Relaxed crystal structures

YPd8 (I4/mmm), relaxed in r2SCAN:
{"group": "I4/mmm", "cell": {"a": 8.48, "c": 3.988}, "sites": [["Y", "2a", 0, 0, 0], ["Pd", "8h", 0.3291, 0.3291, 0], ["Pd", "8i", 0.3365, 0, 0]]}

Pd8Bi (I4/mmm), relaxed in r2SCAN:
{"group": "I4/mmm", "cell": {"a": 8.394, "c": 4.048}, "sites": [["Pd", "8h", 0.33, 0.33, 0], ["Pd", "8i", 0.3369, 0, 0], ["Bi", "2a", 0, 0, 0]]}
